Relaxed structures: β-Al0.5In0.25Ga1.25O3/β-Al0.5In0.5GaO3 on β-In0.25Ga1.75O3(010)

Each layer is strained to the substrate's lattice, and an alloy is one ordered cell. In a superlattice, the layers' middles were held while the interfaces relaxed.

A superlattice of the two layers (Al14Ga31In11O84), relaxed in r2SCAN:
140
Lattice="5.861 0 0 -2.866 12.1013 0 0 0 21.4858" pbc="T T T"
O 2.928 6.26 -0.001
In 0.003 8.019 0.021
Al 1.325 1.786 1.502
O 1.484 3.771 1.51
O 4.383 3.984 1.499
Ga 0.046 4.944 1.523
Al 1.625 10.264 1.509
O -1.382 12.044 1.512
O 1.481 12.097 1.506
Ga 2.986 7.269 1.554
O 1.452 8.312 1.6
O -1.281 8.135 1.66
Ga 4.376 1.012 3.035
O 0.182 1.82 3.028
O 2.718 1.918 3.043
In 2.998 4.088 3.035
O 0.141 6.054 3.004
O 0.224 10.07 3.037
O 2.767 10.194 3.036
Ga -1.425 10.995 3.026
O 2.92 6.227 3.059
Ga 0.021 8.064 3.071
Al 1.322 1.792 4.546
O 1.477 3.807 4.546
O 4.412 4.031 4.546
Ga 0.06 5.025 4.546
Ga 3.007 7.31 4.546
O -1.201 8.109 4.546
O 1.41 8.282 4.546
Al 1.591 10.215 4.546
O -1.387 12.03 4.546
O 1.459 12.059 4.546
Ga 4.367 1.005 6.061
O 0.177 1.809 6.061
O 2.717 1.927 6.061
In 2.999 4.117 6.061
O 0.159 6.077 6.061
O 2.952 6.269 6.061
Ga 0.013 8.053 6.061
O 0.217 10.054 6.061
O 2.766 10.156 6.061
Ga -1.434 10.987 6.061
Al 1.324 1.79 7.578
O 1.477 3.807 7.578
O 4.415 4.034 7.579
Ga 0.063 5.03 7.587
Ga 3.007 7.296 7.58
O -1.203 8.097 7.558
O 1.415 8.283 7.578
Al 1.597 10.232 7.586
O -1.386 12.034 7.576
O 1.462 12.072 7.581
Ga 4.38 1.015 9.101
O 0.187 1.82 9.104
O 2.722 1.92 9.089
In 3 4.088 9.095
O 0.144 6.058 9.128
O 2.923 6.229 9.078
Ga 0.019 8.07 9.051
O 0.223 10.074 9.087
O 2.768 10.206 9.097
Ga -1.422 11.007 9.105
O -1.274 8.134 10.473
O 1.454 8.319 10.536
O 4.349 0 10.633
Al 1.327 1.791 10.636
O 1.486 3.774 10.625
O 4.381 3.993 10.637
Ga 0.048 4.95 10.614
Ga 2.988 7.274 10.585
Al 1.63 10.267 10.632
O -1.379 12.048 10.626
O 2.928 6.269 12.145
In 0.005 8.021 12.123
Ga 4.38 1.026 12.171
O 0.194 1.823 12.174
O 2.721 1.919 12.157
In 2.978 4.099 12.164
O 0.142 5.893 12.198
O 0.265 10.175 12.161
O 2.793 10.222 12.165
Ga -1.406 11.051 12.174
O 4.366 0.027 13.719
Al 1.328 1.789 13.718
O 1.493 3.744 13.717
O 4.344 3.951 13.718
Ga 0.028 4.868 13.725
Ga 2.968 7.242 13.717
O -1.346 8.161 13.702
O 1.493 8.353 13.71
Al 1.659 10.297 13.724
O -1.374 12.06 13.715
Ga 4.389 1.033 15.27
O 0.199 1.833 15.27
O 2.722 1.909 15.27
In 2.975 4.069 15.27
O 0.111 5.876 15.27
O 2.884 6.225 15.27
In 0.02 8.032 15.27
O 0.273 10.192 15.27
O 2.796 10.269 15.27
Ga -1.393 11.069 15.27
O 4.368 0.038 16.824
Al 1.328 1.788 16.824
O 1.49 3.745 16.824
O 4.345 3.953 16.824
Ga 0.028 4.873 16.824
Ga 2.967 7.228 16.824
O -1.35 8.148 16.824
O 1.505 8.356 16.824
Al 1.667 10.313 16.824
O -1.373 12.063 16.824
Ga 4.387 1.032 18.373
O 0.197 1.833 18.37
O 2.72 1.905 18.373
In 2.973 4.071 18.37
O 0.113 5.879 18.366
O 2.89 6.228 18.379
In 0.016 8.028 18.381
O 0.275 10.188 18.367
O 2.797 10.257 18.368
Ga -1.394 11.057 18.366
O 4.366 0.021 19.916
Al 1.33 1.784 19.914
O 1.493 3.742 19.916
O 4.347 3.942 19.914
Ga 0.027 4.863 19.908
Ga 2.966 7.244 19.925
O -1.354 8.173 19.938
O 1.491 8.349 19.929
Al 1.657 10.294 19.912
O -1.376 12.054 19.916
O 0.14 5.892 21.428
Ga 4.379 1.025 21.459
O 0.192 1.82 21.454
O 2.719 1.914 21.469
In 2.977 4.092 21.462
O 0.265 10.172 21.466
O 2.791 10.216 21.465
Ga -1.409 11.044 21.453
